Relaxed structures from a DFT study of dicobalt hexacarbonyl tert-butylacetylene adsorbed on α-cristobalite SiO2(101) with 2.4 OSiMe3 and 2.4 OH per nm²

They can include metastable forms and reference structures, such as a clean host or a free molecule. Learned potentials proposed many of the starting structures, and made any amorphous part.

A slab (C24Co2H58O70Si36), relaxed in r2SCAN+rVV10 with the first 40 atoms held:
190
Lattice="12.8567 0 0 -2.0524 12.6918 0 0 0 36" pbc="T T F"
H 7.08 2.814 5
H 3.353 5.987 5
H -0.375 9.16 5
H 8.755 12.333 5
H 1.73 0.184 5.474
H 10.859 3.357 5.474
H 7.132 6.53 5.474
H 3.405 9.703 5.474
O 5.86 1.102 6.332
O 2.133 4.275 6.332
O 11.262 7.448 6.332
O 7.535 10.621 6.332
Si 6.589 2.542 6.355
Si 2.862 5.715 6.355
Si -0.866 8.888 6.355
Si 8.264 12.061 6.355
Si 2.254 0.294 6.843
O 9.267 0.518 6.773
Si 11.383 3.467 6.843
O 5.539 3.691 6.773
Si 7.656 6.64 6.843
O 1.812 6.864 6.773
Si 3.929 9.813 6.843
O 10.941 10.037 6.773
O 0 2.816 6.898
O 9.129 5.989 6.898
O 5.402 9.162 6.898
O 1.675 12.335 6.898
Si 5.232 0.017 7.345
O 2.383 1.84 7.29
Si 1.505 3.19 7.345
O 11.512 5.013 7.29
Si 10.634 6.363 7.345
O 7.785 8.186 7.29
Si 6.907 9.536 7.345
O 4.058 11.358 7.29
O 7.806 2.577 7.414
O 4.078 5.75 7.414
O 0.351 8.923 7.414
O 9.48 12.096 7.414
Si 9.104 1.724 7.831
Si 5.377 4.892 7.847
Si 1.648 8.068 7.843
O 10.411 2.672 7.865
O 6.681 5.845 7.866
O 2.957 9.015 7.866
Si 10.778 11.234 7.855
O -0.774 12.189 7.865
O 5.269 0.623 8.84
O 1.55 3.802 8.845
O 10.681 7.003 8.828
O 6.916 10.149 8.849
O 8.88 1.13 9.306
O 5.183 4.298 9.334
O 1.431 7.489 9.331
O 10.584 10.64 9.346
O 9.605 5.066 10.193
Si 4.847 0.183 10.334
O 0.53 1.864 10.276
Si 1.144 3.355 10.344
Si 10.251 6.545 10.314
O 5.864 8.232 10.286
O 2.143 11.395 10.286
Si 6.502 9.715 10.351
O 11.115 0.597 10.618
Si 9.617 1.173 10.736
O 7.377 3.77 10.735
O 3.625 6.933 10.692
Si 5.865 4.327 10.799
Si 2.124 7.514 10.787
O -0.109 10.1 10.779
Si -1.621 10.664 10.829
O 3.737 1.21 10.897
O 0.021 4.357 10.934
O 9.143 7.558 10.906
O 5.405 10.727 10.977
Si 8.879 4.073 11.249
O 6.136 0.256 11.299
Si 12.566 0.885 11.275
O 9.695 2.681 11.326
O 2.419 3.425 11.333
O 11.531 6.569 11.293
Si 5.094 7.226 11.294
O 7.785 9.762 11.324
Si 1.381 10.411 11.329
O 5.914 5.836 11.391
O 2.19 9.011 11.407
O -1.559 12.174 11.414
O 8.76 0.242 11.719
O 5.005 3.382 11.779
Si -0.087 5.691 11.846
O 1.268 6.568 11.765
O 10.355 9.734 11.811
Si 3.648 2.508 11.856
Si 9.001 8.852 11.874
Si 5.336 12.09 11.851
O 8.93 4.702 12.743
O 12.454 1.512 12.765
O 5.042 7.814 12.806
O 1.383 11.034 12.829
H 12.095 2.399 12.865
H 8.432 5.51 12.908
H 4.561 8.632 12.968
H 0.974 11.896 12.961
O 3.414 2.003 13.364
O -0.306 5.272 13.381
O 8.709 8.348 13.364
O 5.169 11.795 13.423
H 7.756 2.258 13.483
H -0.015 8.309 13.583
H 11.11 8.02 13.768
H 6.097 1.881 13.947
H 3.602 5.042 13.989
H 10.032 0.561 14.134
H 6.672 6.149 14.191
H 6.356 9.908 14.227
C 7.136 1.841 14.28
C -0.784 7.936 14.268
H 0.824 3.435 14.464
H 5.078 4.233 14.516
Si 7.664 0.101 14.69
Si 3.172 2.737 14.842
C 4.024 4.392 14.76
Si -0.372 6.192 14.774
Si 7.997 8.13 14.846
H 2.055 6.628 14.932
C 9.508 0.074 14.959
H 0.938 1.768 15.028
H 8.17 5.616 14.996
C 7.388 6.375 14.986
H 7.244 2.503 15.144
H -0.799 8.611 15.125
C 6.548 9.272 15.091
H 7.858 11.757 15.057
C 1.345 2.774 15.157
H 10.267 5.272 15.325
H 5.637 8.704 15.287
O 2.764 9.273 15.34
O -0.694 11.796 15.293
C 1.291 6.238 15.607
H 3.977 4.932 15.708
C 11.23 5.328 15.836
H 9.757 0.621 15.873
H 6.839 6.281 15.928
H 6.732 9.922 15.948
H 3.619 12.107 15.931
H 11.566 4.301 16.01
H 1.613 5.261 15.96
H 9.68 9.509 16.016
H 3.659 0.646 16.058
H 5.048 1.738 16.142
C 2.015 9.654 16.113
C -0.096 11.222 16.078
C 3.96 1.691 16.162
H 1.121 3.094 16.178
H 10.089 7.796 16.158
C 9.265 8.506 16.154
C 4.684 12.141 16.164
H 4.997 11.129 16.419
H 1.246 6.903 16.472
H 11.088 5.803 16.808
H 6.879 0.087 17.04
H 3.622 2.031 17.146
H 8.795 8.474 17.142
Co 0.849 10.281 17.268
C -0.146 8.869 17.688
H 3.901 8.803 17.873
H 2.604 12.354 17.933
O -0.783 7.978 18.019
O 0.663 0.791 18.078
C 1.953 11.553 18.238
C 1.332 0.011 18.576
H 4.617 10.209 18.675
C 4.113 9.256 18.843
C 1.932 10.392 18.906
H 1.97 7.586 18.952
Co 0.352 11.497 19.333
H 4.793 8.594 19.383
C 2.826 9.452 19.659
C 2.159 8.099 19.897
C -0.687 10.348 20.216
H 1.209 8.212 20.422
H 2.809 7.464 20.502
C 0.951 12.477 20.651
O -1.341 9.62 20.807
H 3.626 11.08 20.871
C 3.182 10.093 21.008
O 3.399 0.447 21.496
H 3.902 9.462 21.533
H 2.295 10.195 21.636

A slab (C24Co2H58O70Si36), relaxed in r2SCAN+rVV10 with the first 40 atoms held:
190
Lattice="12.8567 0 0 -2.0524 12.6918 0 0 0 36" pbc="T T F"
H 7.08 2.814 5
H 3.353 5.987 5
H -0.375 9.16 5
H 8.755 12.333 5
H 1.73 0.184 5.474
H 10.859 3.357 5.474
H 7.132 6.53 5.474
H 3.405 9.703 5.474
O 5.86 1.102 6.332
O 2.133 4.275 6.332
O 11.262 7.448 6.332
O 7.535 10.621 6.332
Si 6.589 2.542 6.355
Si 2.862 5.715 6.355
Si -0.866 8.888 6.355
Si 8.264 12.061 6.355
Si 2.254 0.294 6.843
O 9.267 0.518 6.773
Si 11.383 3.467 6.843
O 5.539 3.691 6.773
Si 7.656 6.64 6.843
O 1.812 6.864 6.773
Si 3.929 9.813 6.843
O 10.941 10.037 6.773
O 0 2.816 6.898
O 9.129 5.989 6.898
O 5.402 9.162 6.898
O 1.675 12.335 6.898
Si 5.232 0.017 7.345
O 2.383 1.84 7.29
Si 1.505 3.19 7.345
O 11.512 5.013 7.29
Si 10.634 6.363 7.345
O 7.785 8.186 7.29
Si 6.907 9.536 7.345
O 4.058 11.358 7.29
O 7.806 2.577 7.414
O 4.078 5.75 7.414
O 0.351 8.923 7.414
O 9.48 12.096 7.414
Si 9.103 1.721 7.84
Si 5.376 4.892 7.846
Si 1.648 8.071 7.833
O 10.41 2.671 7.867
O 6.682 5.843 7.866
O 2.958 9.015 7.865
Si 10.777 11.235 7.855
O -0.774 12.189 7.865
O 5.284 0.634 8.837
O 10.679 6.989 8.833
O 6.972 10.148 8.843
O 1.502 3.797 8.857
O 8.882 1.124 9.319
O 5.168 4.297 9.331
O 1.417 7.49 9.314
O 10.584 10.641 9.345
O 9.625 5.054 10.243
O 5.9 8.202 10.221
O 2.096 11.402 10.207
Si 4.827 0.175 10.314
O 0.461 1.89 10.304
Si 10.257 6.541 10.323
Si 6.52 9.69 10.323
Si 1.109 3.368 10.371
O 3.639 6.947 10.624
O 11.072 0.574 10.699
O 7.368 3.774 10.706
Si 2.144 7.532 10.749
Si 9.57 1.15 10.776
Si 5.856 4.324 10.793
O -0.122 10.091 10.799
Si -1.629 10.673 10.832
O 3.726 1.209 10.878
O 9.143 7.56 10.896
O 5.388 10.704 10.87
O 0.024 4.373 11.037
Si 5.103 7.23 11.243
O 6.087 0.196 11.32
Si 12.538 0.886 11.311
O 2.413 3.416 11.325
Si 8.856 4.063 11.271
O 11.54 6.599 11.297
Si 1.384 10.424 11.289
O 9.643 2.655 11.372
O 5.896 5.831 11.39
O 2.21 9.034 11.358
O 7.754 9.733 11.361
O -1.556 12.186 11.404
O 8.69 0.214 11.746
O 1.3 6.591 11.734
Si 3.643 2.503 11.842
O 5.003 3.374 11.775
O 10.33 9.756 11.811
Si 5.294 12.009 11.823
Si -0.071 5.752 11.884
Si 8.999 8.841 11.88
O 5.024 7.865 12.732
O 12.473 1.491 12.812
O 8.851 4.681 12.769
H 4.655 8.748 12.843
O 1.445 11.074 12.775
H 8.493 5.565 12.893
H 1.064 11.948 12.907
H 11.969 2.295 12.972
H 0.08 8.62 13.241
O 3.419 1.988 13.349
O 5.106 11.533 13.346
O 8.746 8.297 13.365
O -0.259 5.522 13.468
H 7.77 1.941 13.859
H 11.321 8.322 13.866
H 6.05 1.58 14.027
H 2.508 6.881 14.111
C -0.477 8.303 14.124
H 1.131 3.828 14.338
H 4.182 4.875 14.28
H 7.802 12.512 14.295
C 7.027 1.459 14.501
H 6.318 9.575 14.55
Si 0.099 6.625 14.679
H 5.447 3.773 14.819
Si 5.392 12.354 14.771
Si 3.253 2.644 14.869
O 10.817 2.893 14.924
H 7.442 5.796 14.91
Si 8.294 8.122 14.949
H -0.301 9.057 14.896
H 0.849 2.23 15.011
C 4.42 4.093 15.005
C 1.928 6.706 15.019
C 1.475 3.119 15.093
H 9.199 5.776 15.082
H 5.834 7.97 15.074
C 6.569 8.76 15.229
C 7.207 12.24 15.171
H 7.013 2.005 15.45
C 8.291 6.307 15.373
O 10.656 12.579 15.379
H 2.303 5.8 15.493
H 7.519 11.25 15.503
H 9.705 10.048 15.614
H 2.123 7.541 15.698
H 3.269 11.533 15.699
H 3.108 0.403 15.895
H 9.512 0.254 15.965
H 4.382 4.544 16.001
C 9.505 9.053 16.019
C 4.307 11.539 16.04
H 4.723 1.077 16.137
C 3.662 1.321 16.111
C 10.703 2.752 16.05
H 1.311 3.569 16.076
H 11.001 6.035 16.101
H 10.461 8.536 16.109
C -0.772 6.051 16.219
H 4.611 10.502 16.191
H 6.474 9.127 16.254
C 12.374 0.178 16.429
H -0.449 5.045 16.492
H 8.173 6.202 16.456
H 9.092 9.172 17.025
H 4.349 12.049 17.004
H 3.373 1.649 17.114
H -0.541 6.715 17.057
Co 10.524 2.54 17.821
Co 11.914 0.54 18.121
C 8.935 1.785 18.076
O 7.91 1.306 18.247
H 0.399 2.991 18.239
C 10.112 4.18 18.27
C 12.369 2.404 18.418
C 8.59 12.041 18.491
O 9.809 5.243 18.566
O 7.772 11.274 18.721
C -1.59 12.483 18.848
O -0.655 11.995 19.289
C 11.552 1.988 19.399
H 9.823 0.522 20.949
C 11.343 2.074 20.883
H 9.174 2.165 20.856
H 10.706 4.162 20.866
H -0.401 3.945 21.019
H 0.572 1.561 21.274
C 9.966 1.55 21.286
C 11.484 3.543 21.311
H 12.317 0.184 21.355
C 12.43 1.245 21.582
H 9.861 1.571 22.372
H 11.392 3.618 22.397
H 12.348 1.374 22.663

A slab (C24Co2H58O70Si36), relaxed in r2SCAN+rVV10 with the first 40 atoms held:
190
Lattice="12.8567 0 0 -2.0524 12.6918 0 0 0 36" pbc="T T F"
H 7.08 2.814 5
H 3.353 5.987 5
H -0.375 9.16 5
H 8.755 12.333 5
H 1.73 0.184 5.474
H 10.859 3.357 5.474
H 7.132 6.53 5.474
H 3.405 9.703 5.474
O 5.86 1.102 6.332
O 2.133 4.275 6.332
O 11.262 7.448 6.332
O 7.535 10.621 6.332
Si 6.589 2.542 6.355
Si 2.862 5.715 6.355
Si -0.866 8.888 6.355
Si 8.264 12.061 6.355
Si 2.254 0.294 6.843
O 9.267 0.518 6.773
Si 11.383 3.467 6.843
O 5.539 3.691 6.773
Si 7.656 6.64 6.843
O 1.812 6.864 6.773
Si 3.929 9.813 6.843
O 10.941 10.037 6.773
O 0 2.816 6.898
O 9.129 5.989 6.898
O 5.402 9.162 6.898
O 1.675 12.335 6.898
Si 5.232 0.017 7.345
O 2.383 1.84 7.29
Si 1.505 3.19 7.345
O 11.512 5.013 7.29
Si 10.634 6.363 7.345
O 7.785 8.186 7.29
Si 6.907 9.536 7.345
O 4.058 11.358 7.29
O 7.806 2.577 7.414
O 4.078 5.75 7.414
O 0.351 8.923 7.414
O 9.48 12.096 7.414
Si 9.103 1.721 7.839
Si 5.376 4.892 7.845
Si 1.649 8.071 7.833
O 10.41 2.67 7.867
O 6.682 5.843 7.866
O 2.958 9.015 7.865
Si 10.777 11.235 7.855
O -0.774 12.189 7.865
O 5.285 0.634 8.837
O 10.678 6.99 8.832
O 6.971 10.148 8.843
O 1.502 3.797 8.858
O 8.882 1.124 9.318
O 5.169 4.296 9.33
O 1.418 7.49 9.314
O 10.585 10.642 9.346
O 9.621 5.056 10.24
O 5.895 8.206 10.222
O 2.095 11.404 10.208
Si 4.826 0.176 10.314
O 0.459 1.891 10.303
Si 10.255 6.543 10.322
Si 6.518 9.693 10.324
Si 1.108 3.369 10.371
O 3.638 6.945 10.628
O 11.071 0.573 10.698
O 7.367 3.772 10.708
Si 9.571 1.152 10.775
Si 5.856 4.325 10.792
Si 2.143 7.533 10.75
O -0.123 10.092 10.801
Si -1.629 10.674 10.832
O 3.725 1.211 10.877
O 9.142 7.562 10.895
O 5.388 10.708 10.871
O 0.022 4.374 11.036
Si 5.103 7.231 11.244
O 6.086 0.199 11.321
Si 12.537 0.887 11.311
O 2.41 3.416 11.328
Si 8.856 4.064 11.27
O 11.537 6.599 11.297
Si 1.384 10.425 11.29
O 9.647 2.658 11.369
O 5.899 5.833 11.387
O 2.211 9.034 11.357
O 7.752 9.735 11.361
O -1.556 12.188 11.405
O 8.689 0.22 11.747
O 1.298 6.593 11.734
Si 3.642 2.505 11.843
O 5.001 3.378 11.775
O 10.328 9.758 11.811
Si 5.294 12.013 11.825
Si -0.074 5.753 11.883
Si 8.998 8.842 11.88
O 5.026 7.863 12.734
O 12.47 1.494 12.81
O 8.854 4.682 12.768
H 4.656 8.745 12.847
O 1.446 11.074 12.776
H 8.492 5.564 12.893
H 1.066 11.948 12.91
H 11.967 2.299 12.968
H 0.075 8.62 13.234
O 3.421 1.99 13.35
O 5.108 11.54 13.349
O 8.745 8.299 13.365
O -0.261 5.523 13.468
H 7.775 1.951 13.855
H 11.316 8.325 13.863
H 6.055 1.591 14.027
H 2.505 6.885 14.113
C -0.481 8.306 14.119
H 1.134 3.834 14.33
H 4.179 4.883 14.27
H 7.807 12.52 14.292
C 7.033 1.47 14.499
H 6.32 9.585 14.546
Si 0.094 6.629 14.677
H 5.446 3.786 14.811
Si 5.397 12.365 14.771
Si 3.255 2.652 14.867
O 10.824 2.9 14.924
H 7.428 5.803 14.901
Si 8.29 8.124 14.949
H -0.304 9.062 14.888
H 0.849 2.237 15.005
C 4.418 4.104 14.997
C 1.922 6.712 15.02
C 1.476 3.127 15.087
H 9.185 5.774 15.081
H 5.83 7.984 15.078
C 6.569 8.772 15.228
C 7.213 12.25 15.17
H 7.022 2.017 15.447
C 8.278 6.308 15.369
O 10.675 12.578 15.376
H 2.298 5.808 15.498
H 7.524 11.261 15.504
H 9.699 10.048 15.622
H 2.115 7.549 15.698
H 3.275 11.549 15.705
H 3.112 0.416 15.906
H 9.52 0.266 15.961
H 4.381 4.558 15.991
C 9.504 9.05 16.021
C 4.313 11.555 16.044
H 4.727 1.093 16.142
C 3.665 1.336 16.116
C 10.717 2.759 16.051
H 1.309 3.578 16.069
H 10.995 6.03 16.092
H 10.46 8.534 16.104
C -0.78 6.058 16.216
H 4.615 10.518 16.198
H 6.476 9.144 16.251
C 12.398 0.184 16.426
H -0.449 5.056 16.498
H 8.155 6.202 16.451
H 9.094 9.16 17.029
H 4.358 12.068 17.007
H 3.378 1.67 17.117
H -0.559 6.729 17.05
Co 10.545 2.547 17.823
Co 11.942 0.552 18.119
C 8.959 1.789 18.08
O 7.934 1.308 18.249
H 0.421 3.006 18.228
C 10.124 4.186 18.27
C 12.393 2.417 18.412
C 8.621 12.05 18.493
O 9.813 5.247 18.563
O 7.805 11.283 18.725
C -1.559 12.499 18.844
O -0.623 12.014 19.287
C 11.582 2 19.397
C 11.379 2.088 20.881
H 9.209 2.163 20.859
H 10.731 4.172 20.862
H 9.87 0.525 20.958
H -0.374 3.964 21.01
H 0.612 1.589 21.265
C 10.007 1.556 21.29
C 11.514 3.558 21.306
H 12.367 0.205 21.355
C 12.474 1.267 21.578
H 9.904 1.579 22.377
H 11.425 3.634 22.392
H 12.394 1.398 22.659

A slab (C24Co2H58O70Si36), relaxed in r2SCAN+rVV10 with the first 40 atoms held:
190
Lattice="12.8567 0 0 -2.0524 12.6918 0 0 0 36" pbc="T T F"
H 7.08 2.814 5
H 3.353 5.987 5
H -0.375 9.16 5
H 8.755 12.333 5
H 1.73 0.184 5.474
H 10.859 3.357 5.474
H 7.132 6.53 5.474
H 3.405 9.703 5.474
O 5.86 1.102 6.332
O 2.133 4.275 6.332
O 11.262 7.448 6.332
O 7.535 10.621 6.332
Si 6.589 2.542 6.355
Si 2.862 5.715 6.355
Si -0.866 8.888 6.355
Si 8.264 12.061 6.355
Si 2.254 0.294 6.843
O 9.267 0.518 6.773
Si 11.383 3.467 6.843
O 5.539 3.691 6.773
Si 7.656 6.64 6.843
O 1.812 6.864 6.773
Si 3.929 9.813 6.843
O 10.941 10.037 6.773
O 0 2.816 6.898
O 9.129 5.989 6.898
O 5.402 9.162 6.898
O 1.675 12.335 6.898
Si 5.232 0.017 7.345
O 2.383 1.84 7.29
Si 1.505 3.19 7.345
O 11.512 5.013 7.29
Si 10.634 6.363 7.345
O 7.785 8.186 7.29
Si 6.907 9.536 7.345
O 4.058 11.358 7.29
O 7.806 2.577 7.414
O 4.078 5.75 7.414
O 0.351 8.923 7.414
O 9.48 12.096 7.414
Si 9.104 1.721 7.837
Si 5.377 4.893 7.843
Si 1.649 8.069 7.836
O 10.41 2.672 7.866
O 6.682 5.845 7.865
O 2.957 9.015 7.865
Si 10.778 11.235 7.856
O -0.774 12.191 7.865
O 5.272 0.634 8.836
O 10.679 7 8.828
O 6.958 10.152 8.842
O 1.501 3.785 8.862
O 8.892 1.118 9.314
O 5.176 4.297 9.327
O 1.427 7.481 9.317
O 10.589 10.647 9.35
O 9.646 5.054 10.228
O 5.882 8.213 10.224
O 2.094 11.411 10.232
Si 4.822 0.185 10.319
Si 10.263 6.547 10.319
Si 6.509 9.698 10.324
O 0.484 1.894 10.365
Si 1.127 3.377 10.386
O 3.641 6.929 10.646
O 11.092 0.571 10.692
O 7.392 3.778 10.688
Si 9.59 1.149 10.766
Si 5.88 4.328 10.78
Si 2.15 7.529 10.756
O -0.12 10.086 10.807
Si -1.628 10.666 10.838
O 3.726 1.224 10.884
O 9.139 7.552 10.898
O 5.385 10.712 10.889
O 0.038 4.385 11.039
Si 5.11 7.224 11.249
O 6.1 0.222 11.302
Si 12.545 0.875 11.34
O 2.438 3.443 11.328
Si 8.879 4.062 11.255
O 11.547 6.611 11.289
O 2.23 9.037 11.344
O 7.753 9.736 11.348
Si 1.385 10.417 11.302
O 9.669 2.657 11.354
O 5.924 5.835 11.376
O -1.555 12.173 11.431
O 8.708 0.218 11.737
Si 3.665 2.522 11.843
O 5.034 3.377 11.762
O 1.298 6.609 11.755
O 10.326 9.746 11.808
Si 5.298 12.034 11.818
Si -0.071 5.763 11.889
Si 8.99 8.838 11.875
O 5.048 7.847 12.746
O 8.883 4.674 12.755
O 1.445 11.036 12.799
O 12.435 1.453 12.856
H 8.483 5.537 12.897
H 4.644 8.712 12.866
H 12.049 2.327 12.977
H 0.916 11.812 13.005
H 0.017 8.592 13.302
O 3.462 2.036 13.361
O 8.719 8.312 13.362
O 5.102 11.604 13.355
O -0.283 5.505 13.463
H 7.741 2.024 13.672
H 11.226 8.288 13.841
H 6.026 1.703 13.94
H 4.108 5.04 14.068
C -0.588 8.267 14.152
H 1.179 3.892 14.29
H 2.388 6.953 14.262
H 9.841 0.262 14.37
C 7.021 1.594 14.374
H 6.326 9.707 14.438
H 5.452 4.027 14.597
H 7.126 5.894 14.643
Si -0.023 6.589 14.717
Si 5.39 12.506 14.727
Si 3.33 2.8 14.836
C 4.421 4.311 14.82
H 0.958 2.27 14.926
Si 8.182 8.111 14.915
H -0.452 9.012 14.939
C 1.532 3.19 15.047
H 8.827 5.678 15.094
C 1.784 6.728 15.143
O -1.043 11.966 15.057
C 7.206 12.434 15.134
H 5.73 8.217 15.154
C 6.54 8.948 15.189
H 7.589 11.417 15.213
H 7.066 2.199 15.284
C 7.943 6.296 15.251
H 2.187 5.831 15.612
H 3.288 11.717 15.734
H 4.413 4.816 15.789
H 1.909 7.557 15.847
H 9.718 9.857 15.777
O 11.054 2.521 15.862
H 1.31 3.612 16.03
H 10.831 5.817 15.982
C -1.539 12.461 15.958
H 9.437 0.246 16.086
H 3.316 0.683 16.13
H 4.936 1.379 16.079
H 10.379 8.256 16.079
C 9.457 8.835 16.065
C 4.331 11.748 16.054
C 3.878 1.62 16.163
C -0.961 5.94 16.188
H 6.523 9.428 16.171
H 7.638 6.177 16.296
H 4.643 10.722 16.255
C 11.626 1.73 16.459
H -0.57 4.964 16.485
H -0.853 6.618 17.038
H 4.379 12.308 16.991
H 3.716 2.07 17.146
H 9.067 8.859 17.087
H 8.567 11.239 17.332
Co 12.566 0.554 17.355
O -0.264 9.84 17.529
C 9.242 11.877 17.878
C 0.856 1.666 18.127
H 9.54 2.076 18.123
C -0.99 10.492 18.126
H 8.688 0.568 18.499
O 1.566 2.385 18.663
C 11.337 0.127 18.828
C 9.235 1.409 18.931
Co 10.74 11.507 19.059
H 8.556 1.962 19.584
H 11.493 2.812 19.57
C 10.445 0.917 19.74
C 9.951 10.237 19.966
C 11.18 2.112 20.347
C -1.141 12.306 20.321
H 7.398 11.802 20.447
O 9.424 9.391 20.527
H 12.066 1.794 20.898
C 7.898 12.681 20.86
H 10.523 2.643 21.039
O 1.519 0.112 21.151
H 9.238 0.524 21.491
H 8.727 12.345 21.485

A slab (C24Co2H58O70Si36), relaxed in r2SCAN+rVV10 with the first 40 atoms held:
190
Lattice="12.8567 0 0 -2.0524 12.6918 0 0 0 36" pbc="T T F"
H 7.08 2.814 5
H 3.353 5.987 5
H -0.375 9.16 5
H 8.755 12.333 5
H 1.73 0.184 5.474
H 10.859 3.357 5.474
H 7.132 6.53 5.474
H 3.405 9.703 5.474
O 5.86 1.102 6.332
O 2.133 4.275 6.332
O 11.262 7.448 6.332
O 7.535 10.621 6.332
Si 6.589 2.542 6.355
Si 2.862 5.715 6.355
Si -0.866 8.888 6.355
Si 8.264 12.061 6.355
Si 2.254 0.294 6.843
O 9.267 0.518 6.773
Si 11.383 3.467 6.843
O 5.539 3.691 6.773
Si 7.656 6.64 6.843
O 1.812 6.864 6.773
Si 3.929 9.813 6.843
O 10.941 10.037 6.773
O 0 2.816 6.898
O 9.129 5.989 6.898
O 5.402 9.162 6.898
O 1.675 12.335 6.898
Si 5.232 0.017 7.345
O 2.383 1.84 7.29
Si 1.505 3.19 7.345
O 11.512 5.013 7.29
Si 10.634 6.363 7.345
O 7.785 8.186 7.29
Si 6.907 9.536 7.345
O 4.058 11.358 7.29
O 7.806 2.577 7.414
O 4.078 5.75 7.414
O 0.351 8.923 7.414
O 9.48 12.096 7.414
Si 9.105 1.722 7.835
Si 5.375 4.892 7.846
Si 1.649 8.07 7.837
O 10.41 2.672 7.867
O 6.681 5.843 7.866
O 2.958 9.016 7.865
Si 10.777 11.234 7.855
O -0.774 12.189 7.865
O 5.274 0.628 8.841
O 10.665 7.006 8.827
O 6.969 10.142 8.845
O 1.515 3.803 8.851
O 8.893 1.12 9.312
O 5.158 4.297 9.329
O 1.429 7.491 9.32
O 10.581 10.644 9.348
O 9.568 5.098 10.22
O 5.855 8.231 10.247
O 2.053 11.42 10.22
Si 4.785 0.192 10.315
O 0.434 1.913 10.289
Si 10.225 6.574 10.319
Si 6.499 9.71 10.327
Si 1.091 3.39 10.359
O 11.06 0.58 10.746
O 7.346 3.757 10.714
O 3.621 6.943 10.686
Si 9.569 1.188 10.772
Si 5.839 4.325 10.794
Si 2.128 7.541 10.771
O -0.146 10.084 10.83
Si -1.646 10.685 10.84
O 5.382 10.758 10.844
O 3.693 1.241 10.862
O 9.123 7.606 10.895
O 0 4.413 10.975
O 6.038 0.216 11.337
Si 12.542 0.906 11.313
O 9.659 2.701 11.33
O 2.375 3.437 11.339
Si 8.835 4.09 11.256
O 11.505 6.619 11.294
Si 5.097 7.231 11.273
Si 1.361 10.429 11.306
O 5.905 5.837 11.378
O 2.207 9.051 11.36
O 7.717 9.758 11.382
O -1.55 12.206 11.39
O 8.649 0.289 11.744
Si 3.606 2.522 11.849
O 4.97 3.392 11.778
O 1.258 6.622 11.753
O 10.291 9.802 11.829
Si 5.275 12.058 11.795
Si -0.106 5.763 11.867
Si 8.97 8.869 11.901
O 12.52 1.505 12.817
O 8.836 4.706 12.751
O 5.065 7.838 12.777
O 1.436 11.076 12.794
H 8.388 5.543 12.904
H 4.667 8.702 12.921
H 11.986 2.278 13.031
H 0.97 11.902 12.96
O 3.386 1.994 13.35
O 5.13 11.562 13.327
O -0.307 5.457 13.43
O 8.721 8.341 13.39
H 0.014 8.564 13.376
H 7.719 11.509 13.507
H 10.997 0.077 13.815
H 7.719 1.859 13.836
H 11.203 8.246 13.85
H 5.967 1.64 13.869
H 3.991 4.933 14.206
C -0.62 8.209 14.192
C 8.445 11.883 14.226
H 2.335 6.881 14.336
C 6.887 1.473 14.433
H 0.97 3.684 14.36
H 6.378 9.759 14.39
H 9.244 11.153 14.374
O 10.415 2.776 14.516
H 6.941 5.955 14.485
H 5.317 3.902 14.738
Si -0.085 6.506 14.719
Si 5.077 12.364 14.762
Si 3.191 2.666 14.868
C 4.28 4.178 14.941
Si 8.134 8.086 14.928
H -0.512 8.924 15.012
H 0.822 2.091 15.101
C 1.389 3.026 15.122
H 8.586 5.605 15.062
C 7.737 6.282 15.162
C 1.712 6.615 15.193
H 5.707 8.369 15.232
C 6.56 9.049 15.196
H 6.843 2.056 15.353
H 2.916 11.426 15.372
C 7.851 12.277 15.534
C 10.167 2.608 15.627
H 2.097 5.691 15.619
O 6.551 12.28 15.578
H 10.716 5.721 15.848
C 3.901 11.457 15.841
H 4.249 4.649 15.927
H 1.832 7.402 15.944
H 3.191 0.464 15.991
H 4.249 10.428 15.957
O -1.441 12.018 16.016
C 3.697 1.419 16.148
H 1.235 3.499 16.096
C 11.773 5.794 16.11
H 10.327 8.044 16.104
H 6.6 9.597 16.139
H 9.662 9.677 16.085
H 4.77 1.244 16.183
H 7.347 6.165 16.178
C 9.406 8.619 16.172
H -0.74 4.782 16.34
C 10.368 12.299 16.406
H 3.81 11.904 16.83
H -1.006 6.389 17.022
Co 10.865 0.017 17.062
H 3.397 1.784 17.135
H 8.993 8.469 17.173
Co 9.939 2.285 17.35
H -0.111 2.052 17.463
C 8.331 1.657 17.698
C 11.761 1.663 17.668
O 7.289 1.234 17.934
C 8.056 11.455 18.024
C 9.837 3.882 18.073
O 9.69 4.927 18.524
O 7.594 10.555 18.574
C 10.992 1.229 18.66
H 0.15 0.201 20.102
C 11.018 1.089 20.154
H 9.645 11.707 20.158
H -0.368 2.688 20.347
H 7.193 12.525 20.315
H 8.933 1.563 20.504
H 10.811 3.232 20.509
C 9.971 12.68 20.525
C 9.64 0.762 20.726
C 11.505 2.424 20.741
H 10.068 12.623 21.612
H 9.703 0.654 21.811
H 11.58 2.342 21.827
